Relaxed structures: Pnma LaGaO3(001) on R-3c LaAlO3(10-14)

1 cell of LaGaO3(001) on 1 of LaAlO3(10-14), with [100] along [1-210]; the film is strained by −2.6% and −2.7% in the plane and +2.1% along its normal. The learned potential PET-MAD placed the film on the substrate, for up to three pairs of terminations. DFT then relaxed up to 6 Å on each side of the interface, with the rest of the substrate held and the rest of the film rigid, and the same atoms of each slab alone.

The interface (14 Al, 14 Ga, 28 La and 84 O atoms), relaxed in r2SCAN+rVV10:
140
Lattice="5.3496 0 0 0 7.5583 0 0 0 51.2" pbc="T T F"
O 4.331 3.742 6.777
O 4.316 7.544 6.821
O 2.484 1.871 7.685
O 2.603 5.635 7.745
La 5.268 5.641 7.742
La 5.292 1.87 7.778
Al 2.841 3.738 7.867
Al 2.821 7.549 7.889
O 1.307 3.794 9.043
O 1.249 7.492 8.966
O 3.935 3.668 9.293
O 3.873 0.053 9.36
O 0.126 1.863 10.503
La 2.646 1.879 10.528
Al 5.344 3.751 10.483
La 2.647 5.626 10.481
O 5.26 5.645 10.464
Al 0.007 7.535 10.482
O 1.434 7.44 11.724
O 4.011 3.67 11.838
O 1.331 3.849 11.827
O 4.123 0.06 11.945
La 0 1.868 13.158
O 2.524 1.868 13.158
Al 2.675 3.758 13.158
La 0 5.647 13.158
O 2.825 5.647 13.158
Al 2.675 7.537 13.158
O 4.087 3.655 14.418
O 1.262 7.434 14.418
O 3.937 0.089 14.568
O 1.413 3.868 14.568
O 0.15 1.875 15.828
La 2.675 1.875 15.828
Al 0 3.765 15.828
La 2.675 5.654 15.828
O 5.199 5.654 15.828
Al 0 7.544 15.828
O 3.937 3.662 17.088
O 1.413 7.441 17.088
O 4.087 0.096 17.238
O 1.262 3.875 17.238
La 0 1.882 18.498
O 2.524 1.882 18.498
Al 2.675 3.772 18.498
La 0 5.662 18.498
O 2.825 5.662 18.498
Al 2.675 7.551 18.498
O 4.077 3.71 19.768
O 1.274 7.427 19.771
O 3.943 0.062 19.9
O 1.406 3.898 19.902
O 0.132 1.886 21.068
Al 5.348 0.015 21.168
La 2.673 1.888 21.165
Al 0.005 3.759 21.167
La 2.677 5.671 21.156
O 5.239 5.666 21.251
O 3.963 3.603 22.447
O 1.385 0.021 22.465
O 4.07 0.17 22.555
O 1.276 3.757 22.577
O 2.791 5.668 23.627
La 0.01 1.894 23.818
Al 2.688 3.801 23.84
La 0.015 5.67 23.831
Al 2.693 7.537 23.839
O 2.599 1.889 24.011
O 4.064 3.9 25.127
O 1.361 7.312 25.161
O 3.97 7.438 25.222
O 1.451 4.025 25.252
O 0.128 1.891 26.229
Ga 0.026 0.014 26.581
La 2.689 1.888 26.55
Ga 0.031 3.769 26.582
La 2.72 5.675 26.558
O 5.312 5.671 26.894
O 3.98 3.48 27.908
O 1.367 0.228 27.994
O 4.043 0.31 27.971
O 1.303 3.555 28.06
O 2.733 5.671 28.97
Ga 2.732 0 29.38
La 0.017 1.893 29.363
Ga 2.723 3.784 29.38
La 0.088 5.675 29.373
O 2.695 1.893 29.776
O 4.148 4.048 30.689
O 4.122 7.285 30.72
O 1.441 7.273 30.837
O 1.467 4.073 30.867
O 0.078 1.893 31.786
Ga 0.048 0.004 32.182
La 2.655 1.892 32.182
Ga 0.048 3.782 32.184
La 2.791 5.672 32.184
O 0.017 5.673 32.58
O 3.948 0.267 33.476
O 3.947 3.518 33.475
O 1.273 0.264 33.703
O 1.272 3.52 33.704
O 2.694 5.671 34.599
Ga 2.723 0.003 34.996
La 5.33 1.892 34.997
Ga 2.722 3.782 34.996
La 0.116 5.672 34.995
O 2.751 1.892 35.393
O 4.173 4.044 36.287
O 4.172 7.298 36.29
O 1.498 4.045 36.519
O 1.497 7.298 36.515
O 0.078 1.893 37.412
Ga 0.048 0.004 37.809
La 2.655 1.892 37.808
Ga 0.048 3.782 37.81
La 2.791 5.672 37.81
O 0.017 5.673 38.206
O 3.948 0.267 39.102
O 3.947 3.518 39.101
O 1.276 0.298 39.321
O 1.275 3.486 39.322
O 2.627 5.672 40.244
Ga 2.702 0.009 40.62
Ga 2.701 3.777 40.619
La 0.122 5.672 40.601
La 0.01 1.893 40.679
O 2.8 1.893 41.012
O 4.181 4.047 41.824
O 4.179 7.291 41.826
O 1.427 3.955 42.162
O 1.424 7.389 42.159
O 0.192 1.893 43.372
La 2.705 1.896 43.44
Ga 5.214 3.857 43.413
Ga 5.214 7.49 43.413
La 2.716 5.675 43.522
O 0.313 5.673 43.925
O 3.63 0.054 44.453
O 3.63 3.732 44.453

The strained slab of Pnma LaGaO3(001) alone (14 Ga, 14 La and 42 O atoms), relaxed in r2SCAN+rVV10:
70
Lattice="5.3496 0 0 0 7.5583 0 0 0 32" pbc="T T F"
O 1.812 3.834 6.556
O 1.811 7.511 6.557
O 5.15 1.894 7.095
La 2.738 1.894 7.465
La 2.764 5.673 7.537
Ga 0.236 0.073 7.592
Ga 0.237 3.713 7.592
O 5.273 5.672 7.636
O 4.023 0.166 8.822
O 4.024 3.62 8.824
O 1.268 0.276 9.178
O 1.27 3.51 9.177
O 2.642 5.672 9.978
La 0.093 5.672 10.315
La 5.331 1.894 10.401
Ga 2.747 3.791 10.375
Ga 2.747 7.553 10.375
O 2.833 1.893 10.745
O 4.178 4.081 11.663
O 4.179 7.263 11.661
O 1.505 4.033 11.902
O 1.506 7.312 11.902
O 0.083 1.893 12.788
Ga 0.053 0.004 13.185
La 2.66 1.892 13.185
Ga 0.053 3.782 13.186
La 2.796 5.672 13.186
O 0.022 5.673 13.583
O 3.954 0.267 14.478
O 3.952 3.518 14.478
O 1.278 0.265 14.705
O 1.277 3.52 14.707
O 2.699 5.672 15.601
Ga 2.729 0.003 15.999
La 5.335 1.892 15.999
Ga 2.728 3.782 15.998
La 0.122 5.672 15.998
O 2.756 1.893 16.396
O 4.178 4.045 17.289
O 4.177 7.298 17.292
O 1.504 4.045 17.521
O 1.502 7.298 17.517
O 0.083 1.893 18.414
Ga 0.053 0.004 18.811
La 2.66 1.892 18.811
Ga 0.053 3.782 18.812
La 2.796 5.672 18.812
O 0.022 5.673 19.209
O 3.954 0.267 20.104
O 3.952 3.518 20.104
O 1.281 0.298 20.323
O 1.28 3.486 20.325
O 2.632 5.672 21.247
Ga 2.707 0.009 21.622
Ga 2.707 3.777 21.622
La 0.127 5.673 21.603
La 0.015 1.893 21.681
O 2.805 1.893 22.015
O 4.187 4.047 22.826
O 4.184 7.291 22.828
O 1.432 3.955 23.164
O 1.43 7.389 23.161
O 0.197 1.893 24.374
La 2.71 1.896 24.442
Ga 5.22 3.857 24.415
Ga 5.219 7.491 24.415
La 2.721 5.675 24.525
O 0.318 5.673 24.927
O 3.635 0.054 25.456
O 3.635 3.732 25.455

The interface (14 Al, 14 Ga, 28 La and 84 O atoms), relaxed in r2SCAN+rVV10:
140
Lattice="5.3496 0 0 0 7.5583 0 0 0 51.2" pbc="T T F"
O 3.652 3.746 6.783
O 1.693 7.523 6.781
O 0.055 1.879 7.744
La 2.665 1.887 7.747
La 2.684 5.663 7.747
O 5.296 5.656 7.746
Al 5.129 3.759 7.868
Al 0.22 7.539 7.867
O 3.93 0.034 8.925
O 1.417 3.813 8.93
O 4.14 3.696 9.357
O 1.208 7.476 9.356
La 0.002 1.863 10.496
O 2.571 1.865 10.474
Al 2.689 3.753 10.48
O 2.78 5.645 10.472
La 5.347 5.641 10.497
Al 2.66 7.532 10.479
O 4.055 0.058 11.769
O 1.296 3.838 11.772
O 3.959 3.661 11.879
O 1.392 7.439 11.881
O 0.15 1.861 13.154
La 2.675 1.861 13.154
Al 0 3.75 13.154
La 2.675 5.64 13.154
O 5.199 5.64 13.154
Al 0 7.53 13.154
O 3.937 3.647 14.414
O 1.413 7.427 14.414
O 4.087 0.081 14.564
O 1.262 3.861 14.564
La 0 1.868 15.824
O 2.524 1.868 15.824
Al 2.675 3.758 15.824
La 0 5.647 15.824
O 2.825 5.647 15.824
Al 2.675 7.537 15.824
O 4.087 3.655 17.084
O 1.262 7.434 17.084
O 3.937 0.089 17.234
O 1.413 3.868 17.234
O 0.15 1.875 18.494
La 2.675 1.875 18.494
Al 0 3.765 18.494
La 2.675 5.654 18.494
O 5.199 5.654 18.494
Al 0 7.544 18.494
O 3.946 3.64 19.764
O 1.394 7.485 19.774
O 4.073 0.112 19.887
O 1.267 3.83 19.9
La 0 1.885 21.149
O 2.801 5.658 21.058
O 2.57 1.879 21.25
Al 2.676 3.788 21.164
La 0.003 5.662 21.164
Al 2.684 7.53 21.162
O 4.073 3.803 22.448
O 1.312 7.377 22.466
O 3.974 7.518 22.549
O 1.408 3.94 22.565
O 0.112 1.882 23.618
Al 0.011 0.014 23.837
La 2.68 1.88 23.822
Al 0.017 3.75 23.837
La 2.698 5.666 23.816
O 5.287 5.661 24.016
O 4.006 3.531 25.124
O 1.348 0.131 25.169
O 4.084 0.235 25.203
O 1.268 3.634 25.25
O 2.757 5.662 26.221
La 0.017 1.887 26.55
Ga 2.707 3.783 26.577
La 0.051 5.667 26.553
Ga 2.713 7.542 26.577
O 2.654 1.883 26.896
O 4.117 4.012 27.908
O 1.442 4.065 28.047
O 1.392 7.261 27.997
O 4.066 7.307 27.962
O 0.088 1.884 28.965
La 2.674 1.882 29.368
Ga 0.041 3.771 29.375
La 2.75 5.666 29.361
Ga 0.034 7.556 29.377
O 0.013 5.663 29.773
O 3.994 0.289 30.714
O 3.975 3.487 30.689
O 1.325 0.266 30.837
O 1.305 3.498 30.859
O 2.693 5.663 31.782
La 5.329 1.884 32.18
Ga 2.723 3.774 32.179
La 0.116 5.662 32.179
Ga 2.723 7.552 32.18
O 2.754 1.884 32.577
O 4.172 4.037 33.472
O 4.174 7.288 33.472
O 1.497 4.034 33.699
O 1.499 7.29 33.701
O 0.077 1.883 34.595
La 2.654 1.883 34.992
Ga 0.047 3.773 34.993
La 2.79 5.662 34.993
Ga 0.048 7.552 34.992
O 0.019 5.663 35.39
O 3.947 0.256 36.283
O 3.949 3.51 36.286
O 1.272 0.256 36.515
O 1.274 3.51 36.511
O 2.693 5.663 37.408
La 5.329 1.884 37.806
Ga 2.723 3.774 37.805
La 0.116 5.662 37.805
Ga 2.723 7.552 37.806
O 2.754 1.884 38.203
O 4.172 4.037 39.098
O 4.174 7.288 39.098
O 1.494 4.068 39.317
O 1.496 7.256 39.319
O 0.144 1.884 40.24
La 2.649 1.884 40.597
Ga 0.069 3.779 40.616
Ga 0.069 7.547 40.616
La 2.761 5.663 40.675
O 5.32 5.663 41.008
O 3.939 0.258 41.82
O 3.941 3.502 41.822
O 1.344 0.167 42.158
O 1.346 3.601 42.155
Ga 2.906 0.069 43.409
Ga 2.906 3.702 43.409
La 0.065 5.666 43.436
O 2.578 5.663 43.368
La 0.055 1.887 43.519
O 2.458 1.885 43.921
O 4.49 3.824 44.45
O 4.49 7.502 44.449

The interface (14 Al, 14 Ga, 28 La and 84 O atoms), relaxed in r2SCAN+rVV10:
140
Lattice="5.3496 0 0 0 7.5583 0 0 0 51.2" pbc="T T F"
O 1.676 3.75 6.787
O 3.669 7.53 6.79
La 2.666 1.843 7.737
La 2.683 5.625 7.737
O 0.037 1.844 7.761
O 5.315 5.625 7.759
Al 0.211 3.741 7.878
Al 5.137 7.52 7.879
O 3.907 3.704 8.888
O 1.441 7.483 8.893
O 4.159 0.001 9.389
O 1.188 3.781 9.387
La 0.007 1.851 10.492
O 2.598 1.855 10.465
Al 2.676 3.744 10.471
O 2.753 5.633 10.466
La 5.341 5.63 10.492
Al 2.672 7.523 10.472
O 4.128 3.674 11.684
O 1.222 7.453 11.686
O 3.88 0.045 11.952
O 1.469 3.824 11.953
O 0.15 1.861 13.147
La 2.675 1.861 13.147
Al 0 3.75 13.147
La 2.675 5.64 13.147
O 5.199 5.64 13.147
Al 0 7.53 13.147
O 3.937 3.647 14.406
O 1.413 7.427 14.406
O 4.087 0.081 14.556
O 1.262 3.861 14.556
La 0 1.868 15.816
O 2.524 1.868 15.816
Al 2.675 3.758 15.816
La 0 5.647 15.816
O 2.825 5.647 15.816
Al 2.675 7.537 15.816
O 4.087 3.655 17.076
O 1.262 7.434 17.076
O 3.937 0.089 17.226
O 1.413 3.868 17.226
O 0.15 1.875 18.486
La 2.675 1.875 18.486
Al 0 3.765 18.486
La 2.675 5.654 18.486
O 5.199 5.654 18.486
Al 0 7.544 18.486
O 3.943 3.642 19.752
O 1.399 7.485 19.761
O 4.078 0.11 19.885
O 1.262 3.83 19.896
La 0 1.886 21.142
O 2.798 5.658 21.052
O 2.571 1.879 21.242
Al 2.676 3.787 21.157
La 0.002 5.662 21.155
Al 2.682 7.53 21.154
O 4.078 3.805 22.435
O 1.301 7.38 22.45
O 1.413 3.936 22.563
O 3.964 7.517 22.551
O 0.105 1.882 23.612
Al 0.01 0.015 23.829
La 2.68 1.88 23.814
Al 0.015 3.75 23.83
La 2.695 5.667 23.808
O 5.289 5.661 24.007
O 1.358 0.133 25.149
O 3.997 3.535 25.111
O 4.095 0.229 25.207
O 1.259 3.633 25.249
O 2.75 5.662 26.215
La 0.016 1.887 26.544
La 0.045 5.669 26.544
Ga 2.703 3.784 26.57
Ga 2.709 7.542 26.57
O 2.654 1.883 26.887
O 4.118 4.014 27.896
O 1.442 4.061 28.045
O 1.375 7.264 27.977
O 4.048 7.305 27.967
O 0.08 1.884 28.958
La 2.67 1.881 29.36
Ga 0.036 3.771 29.368
La 2.743 5.665 29.353
Ga 0.027 7.556 29.37
O 0.012 5.663 29.766
O 3.994 0.289 30.714
O 3.966 3.489 30.679
O 1.325 0.267 30.824
O 1.297 3.497 30.855
O 2.687 5.663 31.775
La 5.323 1.884 32.173
Ga 2.717 3.774 32.172
La 0.11 5.662 32.172
Ga 2.717 7.552 32.173
O 2.748 1.885 32.569
O 4.166 4.037 33.465
O 4.168 7.288 33.465
O 1.492 4.035 33.692
O 1.493 7.29 33.694
O 0.071 1.883 34.588
La 2.648 1.884 34.985
Ga 0.041 3.773 34.986
La 2.785 5.662 34.986
Ga 0.043 7.552 34.985
O 0.014 5.663 35.383
O 3.942 0.256 36.276
O 3.943 3.51 36.279
O 1.266 0.257 36.508
O 1.268 3.51 36.504
O 2.687 5.663 37.401
La 5.323 1.884 37.799
Ga 2.717 3.774 37.798
La 0.11 5.662 37.798
Ga 2.717 7.552 37.799
O 2.748 1.885 38.196
O 4.166 4.037 39.091
O 4.168 7.288 39.09
O 1.489 4.068 39.31
O 1.49 7.256 39.311
O 0.138 1.884 40.233
La 2.643 1.884 40.59
Ga 0.063 3.779 40.609
Ga 0.064 7.547 40.608
La 2.755 5.663 40.668
O 5.314 5.663 41.001
O 3.933 0.259 41.813
O 3.936 3.503 41.815
O 1.341 3.601 42.148
O 1.338 0.167 42.151
Ga 2.9 0.069 43.402
Ga 2.901 3.702 43.402
La 0.06 5.666 43.429
O 2.573 5.663 43.361
La 0.049 1.887 43.511
O 2.452 1.885 43.914
O 4.485 3.825 44.442
O 4.484 7.503 44.442
